Relaxed surfaces of ZrNb3Al2C2 (Cm)

Miller indices refer to the conventional cell with roughly a = 5.5 Å, b = 9.5 Å, c = 14.0 Å, beta = 90.1°. A slab's termination, or an adsorbate's site, needn't be the most stable one. Unless it was free, the lattice is the bulk crystal's, which may come from another functional.

A (001) slab (6 Al, 6 C, 9 Nb and 3 Zr atoms), relaxed in r2SCAN with the first 9 atoms held:
24
Lattice="5.4637 0 0 -2.7318 4.728 0 0 0 27.0107" pbc="T T F"
C 1.831 0 11.028
C 4.551 1.562 11.031
C 1.819 3.166 11.031
Nb 0.899 1.554 12.225
Nb -1.833 3.174 12.225
Nb 3.668 0 12.295
Al 0.144 0 14.485
Al 2.653 1.711 14.486
Al -0.079 3.017 14.486
Al 2.796 0 7.538
Al 1.341 2.314 7.539
Al -1.39 2.414 7.539
Zr 5.463 0 9.443
Nb 2.738 1.573 9.874
Nb 0.006 3.155 9.874
Zr 3.656 0 16.674
Nb 0.891 1.555 16.816
Nb 3.623 3.173 16.816
C -0.914 1.596 18.049
C 1.818 3.132 18.049
C 1.81 0 18.051
Nb 2.739 1.561 19.175
Nb 0.008 3.167 19.175
Zr 5.449 0 19.412

A (001) slab (6 Al, 6 C, 9 Nb and 3 Zr atoms), relaxed in r2SCAN with the first 9 atoms held:
24
Lattice="5.4637 0 0 -2.7318 4.728 0 0 0 27.0277" pbc="T T F"
Al 0.144 0 12.461
Al 2.653 1.711 12.462
Al -0.079 3.017 12.462
Zr 3.662 0 14.649
Nb 0.898 1.555 14.783
Nb -1.834 3.173 14.783
C 1.802 0 16
C -0.899 1.591 15.999
C 1.833 3.137 15.999
Zr 5.457 0 7.607
Nb 2.735 1.567 7.858
Nb 0.003 3.161 7.858
C 1.834 0 8.982
C 4.541 1.569 8.982
C 1.809 3.159 8.982
Nb 0.893 1.555 10.192
Nb 3.625 3.173 10.192
Nb 3.66 0 10.266
Nb 2.75 1.56 17.154
Nb 0.018 3.168 17.154
Zr 0.001 0 17.558
Al 2.815 0 19.502
Al 1.352 2.31 19.478
Al -1.38 2.418 19.478

A (131) slab (24 Al, 24 C, 36 Nb and 12 Zr atoms), relaxed in r2SCAN with the first 37 atoms held:
96
Lattice="9.4615 0 0 -4.7268 14.3039 0 0 0 26.7433" pbc="T T F"
C -1.565 13.634 11.349
C 1.591 13.628 11.365
C 4.729 13.629 11.372
Nb -1.571 7.508 12.043
Nb 1.598 7.513 12.018
Zr 4.726 7.826 12.081
Al 0.012 9.847 12.324
Nb 1.559 0.324 12.496
Nb 4.735 0.331 12.458
Nb 7.91 0.393 12.509
C 0.02 6.192 12.688
C 3.159 6.187 12.713
C 6.294 6.194 12.685
Zr 4.737 11.805 12.86
Nb -1.567 12.133 12.929
Nb 1.589 12.134 12.925
Zr 7.905 4.691 13.34
Nb 4.734 4.829 13.332
Nb 1.558 4.822 13.368
Al 3.156 2.402 13.653
Al 0.129 2.357 13.877
Al 6.175 2.357 13.883
Al 2.243 9.543 13.894
Al -2.216 9.553 13.897
C -3.138 13.107 14.046
C 3.167 13.113 14.029
C 0 13.109 14.052
Nb 3.162 6.987 14.723
Nb 6.331 6.992 14.698
Zr -0.003 7.305 14.761
Al 4.744 9.327 15.004
Nb 4.741 14.115 15.138
Nb 1.565 14.107 15.176
Nb -1.546 14.176 15.189
C -1.57 5.667 15.393
C 1.565 5.673 15.365
C 4.752 5.672 15.368
Zr 4.735 12.749 7.774
Nb -1.618 13.132 7.777
Nb 1.608 13.102 7.773
Al -2.116 10.516 8.479
Al 2.13 10.506 8.492
C -3.14 14.242 8.592
C -0.012 14.179 8.637
C 3.158 14.201 8.578
Nb 3.143 7.994 9.508
Nb 6.327 8.01 9.473
Zr -0.011 8.375 9.542
Nb -0.008 0.767 9.745
Al 4.738 10.316 9.695
Nb 6.299 0.778 9.826
C 4.752 6.626 9.847
Nb 3.174 0.836 9.861
C -1.565 6.693 9.91
C 1.543 6.681 9.886
Zr 0.007 12.27 10.209
Nb -3.143 12.631 10.244
Nb 3.163 12.622 10.261
Zr 3.167 5.225 10.625
Nb -0.01 5.44 10.64
Nb 6.306 5.389 10.699
Al 7.881 2.907 10.984
Al 1.38 2.879 11.19
Al 4.903 2.874 11.179
Al -2.451 10.073 11.186
Al 2.479 10.078 11.195
Zr 0.019 11.304 15.663
Nb -3.169 11.638 15.665
Nb 3.189 11.64 15.683
Zr 3.175 4.175 15.996
Nb 0.002 4.286 16.003
Nb 6.285 4.28 16.054
Al 7.89 1.933 16.295
Al 1.484 1.853 16.422
Al 4.832 1.852 16.451
Al -2.367 9.001 16.538
Al 2.374 9.022 16.539
C -1.576 12.496 16.814
C 1.615 12.525 16.833
C 4.735 12.582 16.838
Nb -1.544 6.415 17.401
Nb 1.566 6.435 17.385
Zr 4.732 6.671 17.41
Al 0.005 8.695 17.443
Nb -0.003 13.63 17.623
Nb -3.127 13.686 17.681
Nb 3.169 13.807 17.653
C 0.023 5.14 18.117
C 3.157 5.225 18.195
C 6.314 5.236 18.183
Nb 1.599 3.747 18.5
Nb 4.735 3.829 18.487
Zr 7.886 3.685 18.697
Al 3.227 1.434 18.834
Al 0.151 1.388 18.917
Al 6.114 1.379 18.929

A (11-4) slab (24 Al, 24 C, 36 Nb and 12 Zr atoms), relaxed in r2SCAN with the first 36 atoms held:
96
Lattice="5.4605 0 0 0.016 23.5683 0 0 0 25.4121" pbc="T T F"
Al 0.085 17.369 10.47
Zr 1.845 21.119 10.527
Nb 4.575 14.716 11.228
C 3.632 0.862 11.301
Nb 2.752 2.84 11.315
C 3.656 12.683 11.297
Al 2.821 18.426 11.253
Nb 4.541 22.452 11.348
Zr 2.739 10.513 11.56
Al 4.184 7.303 11.699
Al 1.454 7.527 11.853
Zr 5.46 4.289 11.992
Nb 0.011 11.984 12.235
C 0.909 13.949 12.233
Nb 1.808 15.923 12.211
Nb 1.833 0.133 12.275
C 0.931 2.143 12.253
Al 5.319 19.801 12.273
Nb 4.578 17.172 13.137
C 3.636 3.421 13.201
Nb 2.728 5.385 13.203
Al 5.316 9.311 13.189
Nb 2.746 13.248 13.173
C 3.664 15.204 13.164
Zr 4.562 1.35 13.345
Al 2.818 21.169 13.288
Nb 1.848 18.515 14.046
C 0.905 4.661 14.12
Nb 0.025 6.64 14.134
C 0.929 16.482 14.116
Al 0.094 22.226 14.071
Nb 1.798 2.683 14.167
Zr 0.012 14.312 14.379
Al 1.457 11.102 14.518
Al 4.188 11.327 14.671
Zr 2.733 8.088 14.811
C 3.918 7.496 7.596
Nb 4.64 9.421 7.64
C 3.445 19.32 7.611
Nb 2.722 21.236 7.615
Al 5.378 1.516 7.651
Nb 2.847 5.813 7.664
Zr 4.43 17.388 7.731
Al 3.354 14.17 8.04
C 0.923 20.609 8.394
C 0.93 8.873 8.483
Nb 0.072 22.57 8.529
Nb 1.851 10.868 8.562
Al 0.337 14.94 8.603
Nb 1.754 18.659 8.647
Al 1.399 3.621 8.909
Zr 0.098 6.65 8.904
Al 4.169 3.724 8.958
Zr 2.734 0.513 9.176
Nb 2.723 8.138 9.332
C 3.617 10.152 9.419
Nb 4.556 12.126 9.399
Nb 4.592 19.888 9.414
C 3.676 21.924 9.387
Al 2.645 16.166 9.565
Nb 1.854 13.405 10.305
Nb 0.013 1.612 10.382
Al 2.654 5.483 10.373
Nb 5.431 9.465 10.4
C 0.953 11.413 10.366
C 0.911 23.196 10.363
C 3.652 17.759 15.03
Nb 4.595 19.725 14.976
Al 2.442 23.554 14.991
Nb 4.555 3.913 15.059
C 3.645 5.929 15.081
Nb 2.758 15.765 15.072
Nb 0.03 17.07 16.004
C 0.964 19.018 16.004
Nb 1.881 20.992 16
C 0.899 7.186 16.056
Nb 5.423 9.188 16.072
Al 2.709 13.093 16.071
Al 0.316 1.551 16.296
Zr 1.826 5.073 16.25
Al 3.114 2.005 16.623
Nb 4.489 22.39 16.672
Nb 2.812 10.406 16.83
Nb 4.47 6.526 16.92
C 3.687 20.328 16.934
C 3.624 8.466 17.049
Zr 2.788 18.189 17.039
Zr 0.18 11.882 17.28
Al 4.237 14.941 17.268
Al 1.32 14.982 17.331
Nb 1.869 23.295 17.684
Al 4.662 3.995 17.778
Nb 1.803 7.891 17.821
C 1.075 9.857 17.815
Nb 5.429 19.733 17.767
C 0.698 21.648 17.775
